Relaxed structures: P6/mmm ThIr5(10-10) on Im-3m W(110)

3 cells of ThIr5(10-10) on 10 of W(110), with [0001] along [1-10]; the film is strained by +3.1% and −0.3% in the plane and −1.6% along its normal. The learned potential PET-MAD placed the film on the substrate, for up to three pairs of terminations. DFT then relaxed up to 6 Å on each side of the interface, with the rest of the substrate held and the rest of the film rigid, and the same atoms of each slab alone.

The interface (45 Ir, 9 Th and 60 W atoms), relaxed in r2SCAN+rVV10:
114
Lattice="-3.6475 2.5792 0 -9.1188 -12.8959 0 0 0 38.4" pbc="T T F"
W -10.942 -11.604 6.895
W -8.206 -11.604 6.895
W -9.118 -9.024 6.895
W -6.382 -9.024 6.895
W -7.294 -6.445 6.895
W -4.559 -6.445 6.895
W -5.47 -3.866 6.895
W -2.735 -3.866 6.895
W -3.647 -1.287 6.895
W -0.911 -1.287 6.895
W -9.118 -12.895 9.046
W -10.03 -10.315 9.046
W -7.294 -10.315 9.046
W -8.206 -7.736 9.046
W -5.47 -7.736 9.046
W -6.382 -5.157 9.046
W -3.646 -5.157 9.046
W -4.558 -2.578 9.046
W -1.822 -2.578 9.046
W -2.734 0.001 9.046
W -8.207 -11.606 11.274
W -9.119 -9.027 11.274
W -6.383 -9.027 11.274
W -7.295 -6.448 11.274
W -4.559 -6.448 11.274
W -5.471 -3.869 11.274
W -2.736 -3.869 11.274
W -3.647 -1.29 11.274
W -0.912 -1.29 11.274
W -1.824 1.29 11.274
W -10.021 -10.331 13.499
W -10.926 -7.749 13.494
W -8.191 -7.742 13.499
W -9.109 -5.154 13.506
W -6.386 -5.149 13.52
W -3.664 -5.142 13.522
W -4.581 -2.564 13.518
W -1.844 -2.569 13.522
W -2.744 0 13.522
W -3.647 2.568 13.506
W -9.082 -9.053 15.701
W -11.829 -9.046 15.716
W -10.006 -6.465 15.717
W -7.275 -6.452 15.743
W -1.813 1.27 15.742
W -4.571 -6.44 15.77
W -5.521 -3.847 15.762
W -2.788 -3.832 15.76
W -3.683 -1.251 15.762
W -0.921 -1.282 15.772
W -12.685 -10.339 17.918
W -9.958 -10.324 17.916
W -10.852 -7.802 17.942
W -8.185 -7.802 17.915
W -9.075 -5.218 17.914
W -4.68 -2.493 17.915
W -3.769 -5.116 18.002
W -1.903 -2.479 18
W -6.398 -5.146 18.117
W -2.755 0.01 18.123
Ir -9.9 -11.786 20.036
Ir -6.793 -7.388 20.033
Ir -3.541 -3.298 20.034
Ir -8.419 -9.526 20.056
Ir -10.982 -9.36 20.242
Ir -6.155 -3.089 20.157
Ir -4.613 -0.918 20.16
Ir -9.438 -7.175 20.261
Ir -7.851 -5.121 20.34
Ir -3.265 1.355 20.344
Ir -5.119 -5.336 20.729
Ir -2.14 -1.119 20.739
Ir -10.034 -8.352 22.508
Ir -6.96 -4.03 22.55
Ir -4.013 0.195 22.56
Th -9.701 -11.583 22.799
Th -6.63 -7.312 22.806
Th -3.584 -3.048 22.799
Ir -8.117 -9.505 23.97
Ir -5.074 -5.213 24.024
Ir -2.035 -0.901 24.009
Ir -9.156 -7.089 24.669
Ir -6.116 -2.791 24.669
Ir -3.077 1.508 24.669
Ir -10.673 -9.238 25.05
Ir -7.633 -4.94 25.05
Ir -4.594 -0.641 25.05
Ir -9.675 -11.703 25.617
Ir -6.636 -7.404 25.617
Ir -3.596 -3.105 25.617
Ir -11.631 -10.592 27.11
Th -8.182 -9.561 27.075
Ir -8.591 -6.293 27.11
Th -5.142 -5.262 27.075
Ir -5.552 -1.994 27.11
Th -2.102 -0.963 27.075
Ir -9.697 -11.734 28.513
Ir -6.657 -7.435 28.513
Ir -3.617 -3.137 28.513
Ir -10.671 -9.23 29.147
Ir -7.631 -4.931 29.147
Ir -4.591 -0.632 29.147
Ir -9.16 -7.091 29.575
Ir -6.12 -2.792 29.575
Ir -3.081 1.507 29.575
Ir -8.138 -9.531 30.191
Ir -5.098 -5.232 30.191
Ir -2.058 -0.934 30.191
Th -9.665 -11.628 31.326
Th -6.626 -7.329 31.326
Th -3.586 -3.03 31.326
Ir -10.156 -8.514 31.576
Ir -7.117 -4.216 31.576
Ir -4.077 0.083 31.576

The strained slab of P6/mmm ThIr5(10-10) alone (45 Ir and 9 Th atoms), relaxed in r2SCAN+rVV10:
54
Lattice="-3.6475 2.5792 0 -9.1188 -12.8959 0 0 0 25.6" pbc="T T F"
Ir -10.341 -11.295 6.985
Ir -7.301 -6.996 6.985
Ir -4.261 -2.697 6.985
Ir -8.788 -9.157 7.387
Ir -5.749 -4.858 7.387
Ir -2.709 -0.559 7.387
Ir -11.377 -8.958 7.559
Ir -9.844 -6.768 7.565
Ir -8.337 -4.659 7.559
Ir -6.805 -2.469 7.565
Ir -5.298 -0.361 7.559
Ir -3.765 1.83 7.565
Th -9.843 -11.534 9.703
Ir -9.973 -8.327 9.653
Th -6.803 -7.236 9.703
Ir -6.933 -4.028 9.653
Th -3.764 -2.937 9.703
Ir -3.894 0.27 9.653
Ir -8.118 -9.51 11.127
Ir -5.078 -5.212 11.127
Ir -2.039 -0.913 11.127
Ir -9.146 -7.03 11.723
Ir -6.106 -2.731 11.723
Ir -3.067 1.568 11.723
Ir -10.663 -9.179 12.104
Ir -7.623 -4.88 12.104
Ir -4.583 -0.582 12.104
Ir -9.665 -11.643 12.671
Ir -6.626 -7.345 12.671
Ir -3.586 -3.046 12.671
Th -8.171 -9.501 14.129
Th -5.132 -5.203 14.129
Th -2.092 -0.904 14.129
Ir -11.621 -10.532 14.164
Ir -8.581 -6.234 14.164
Ir -5.542 -1.935 14.164
Ir -9.687 -11.675 15.566
Ir -6.647 -7.376 15.566
Ir -3.607 -3.077 15.566
Ir -10.661 -9.17 16.201
Ir -7.621 -4.872 16.201
Ir -4.581 -0.573 16.201
Ir -9.15 -7.031 16.628
Ir -6.11 -2.733 16.628
Ir -3.071 1.566 16.628
Ir -8.127 -9.472 17.245
Ir -5.088 -5.173 17.245
Ir -2.048 -0.874 17.245
Th -9.655 -11.568 18.38
Th -6.615 -7.269 18.38
Th -3.576 -2.971 18.38
Ir -10.146 -8.455 18.63
Ir -7.106 -4.156 18.63
Ir -4.067 0.142 18.63

The interface (45 Ir, 9 Th and 60 W atoms), relaxed in r2SCAN+rVV10:
114
Lattice="-3.6475 2.5792 0 -9.1188 -12.8959 0 0 0 38.4" pbc="T T F"
W -10.942 -11.604 6.679
W -8.206 -11.604 6.679
W -9.118 -9.024 6.679
W -6.382 -9.024 6.679
W -7.294 -6.445 6.679
W -4.559 -6.445 6.679
W -5.47 -3.866 6.679
W -2.735 -3.866 6.679
W -3.647 -1.287 6.679
W -0.911 -1.287 6.679
W -9.118 -12.895 8.83
W -10.03 -10.315 8.83
W -7.294 -10.315 8.83
W -8.206 -7.736 8.83
W -5.47 -7.736 8.83
W -6.382 -5.157 8.83
W -3.646 -5.157 8.83
W -4.558 -2.578 8.83
W -1.822 -2.578 8.83
W -2.734 0.001 8.83
W -8.207 -11.606 11.058
W -9.119 -9.027 11.058
W -6.383 -9.027 11.058
W -7.295 -6.448 11.058
W -4.559 -6.448 11.058
W -5.471 -3.869 11.058
W -2.736 -3.869 11.058
W -3.647 -1.29 11.058
W -0.912 -1.29 11.058
W -1.824 1.29 11.058
W -9.116 -12.891 13.275
W -10.022 -10.304 13.3
W -7.29 -10.308 13.312
W -8.206 -7.735 13.32
W -5.476 -7.743 13.312
W -6.39 -5.168 13.302
W -3.65 -5.162 13.275
W -4.559 -2.579 13.285
W -1.824 -2.578 13.289
W -2.735 0.002 13.284
W -8.196 -11.59 15.533
W -4.568 -6.458 15.536
W -5.464 -3.857 15.464
W -2.721 -3.846 15.518
W -0.926 -1.308 15.518
W -1.83 1.282 15.464
W -9.117 -9.024 15.571
W -6.382 -9.025 15.628
W -7.294 -6.446 15.574
W -3.647 -1.287 15.552
W -3.621 -5.119 17.563
W -0.024 -0.033 17.56
W -10.078 -10.38 17.758
W -7.326 -10.359 17.799
W -5.433 -7.682 17.799
W -6.333 -5.085 17.768
W -4.548 -2.561 17.766
W -1.821 -2.573 17.825
W -2.744 -0.011 17.762
W -8.203 -7.732 17.881
Ir -9.363 -9.381 19.85
Ir -3.654 -1.292 19.798
Ir -7.028 -6.075 19.879
Th -3.377 -4.771 20.369
Th -0.237 -0.334 20.365
Th -10.008 -6.426 20.495
Ir -1.808 -2.548 21.323
Ir -7.869 -11.116 21.573
Ir -4.868 -6.872 21.588
Ir -10.45 -10.899 22.241
Ir -5.935 -4.518 22.231
Ir -4.378 -2.301 22.243
Ir -2.888 -0.209 22.209
Ir -8.979 -8.821 22.439
Ir -7.405 -6.595 22.499
Ir -3.283 -4.627 23.14
Ir -0.309 -0.424 23.137
Ir -6.357 -8.97 23.337
Ir -5.164 -3.436 24.525
Ir -2.11 0.884 24.514
Th -11.502 -8.588 24.607
Ir -8.244 -7.784 24.633
Th -8.383 -4.192 24.62
Th -5.375 0.049 24.566
Ir -6.323 -8.908 26.101
Ir -3.283 -4.61 26.101
Ir -0.244 -0.311 26.101
Ir -10.365 -10.746 26.666
Ir -7.325 -6.448 26.666
Ir -4.285 -2.149 26.666
Ir -8.842 -8.597 27.047
Ir -5.802 -4.298 27.047
Ir -2.763 0 27.047
Ir -7.884 -11.056 27.61
Ir -4.845 -6.757 27.61
Ir -1.805 -2.459 27.61
Th -9.79 -6.498 29.041
Th -6.75 -2.2 29.041
Th -3.711 2.099 29.041
Ir -9.835 -9.843 29.096
Ir -6.795 -5.545 29.096
Ir -3.756 -1.246 29.096
Ir -9.948 -11.406 31.196
Ir -8.39 -9.207 31.157
Ir -6.908 -7.107 31.196
Ir -5.35 -4.908 31.157
Ir -3.869 -2.809 31.196
Ir -2.311 -0.609 31.157
Ir -11.017 -9.008 31.289
Ir -7.978 -4.71 31.289
Ir -4.938 -0.411 31.289
Ir -9.493 -6.874 31.794
Ir -6.454 -2.576 31.794
Ir -3.414 1.723 31.794

The strained slab of P6/mmm ThIr5(10-10) alone (45 Ir and 9 Th atoms), relaxed in r2SCAN+rVV10:
54
Lattice="-3.6475 2.5792 0 -9.1188 -12.8959 0 0 0 25.6" pbc="T T F"
Ir -9.715 -9.893 6.865
Ir -6.676 -5.594 6.865
Ir -3.636 -1.296 6.865
Th -6.251 -8.833 7.214
Th -3.211 -4.534 7.214
Th -0.172 -0.236 7.214
Ir -11.416 -8.429 8.302
Ir -8.376 -4.13 8.302
Ir -5.337 0.169 8.302
Ir -8.878 -8.707 9.055
Ir -5.838 -4.409 9.055
Ir -2.799 -0.11 9.055
Ir -10.39 -10.846 9.186
Ir -7.35 -6.548 9.186
Ir -4.311 -2.249 9.186
Ir -9.936 -6.336 9.99
Ir -6.897 -2.037 9.99
Ir -3.857 2.261 9.99
Ir -8.183 -7.729 11.398
Ir -5.144 -3.431 11.398
Ir -2.104 0.868 11.398
Th -11.424 -8.471 11.467
Th -8.384 -4.173 11.467
Th -5.345 0.126 11.467
Ir -9.916 -6.295 12.936
Ir -6.877 -1.996 12.936
Ir -3.837 2.302 12.936
Ir -10.31 -10.712 13.502
Ir -7.271 -6.413 13.502
Ir -4.231 -2.115 13.502
Ir -8.788 -8.562 13.882
Ir -5.748 -4.264 13.882
Ir -2.708 0.035 13.882
Ir -7.83 -11.022 14.446
Ir -4.79 -6.723 14.446
Ir -1.751 -2.424 14.446
Ir -9.78 -9.809 15.931
Th -9.736 -6.464 15.876
Ir -6.741 -5.51 15.931
Th -6.696 -2.165 15.876
Ir -3.701 -1.212 15.931
Th -3.657 2.134 15.876
Ir -9.894 -11.372 18.032
Ir -8.335 -9.172 17.993
Ir -6.854 -7.073 18.032
Ir -5.296 -4.873 17.993
Ir -3.815 -2.774 18.032
Ir -2.256 -0.575 17.993
Ir -10.963 -8.974 18.124
Ir -7.923 -4.675 18.124
Ir -4.884 -0.377 18.124
Ir -9.439 -6.84 18.63
Ir -6.4 -2.541 18.63
Ir -3.36 1.758 18.63
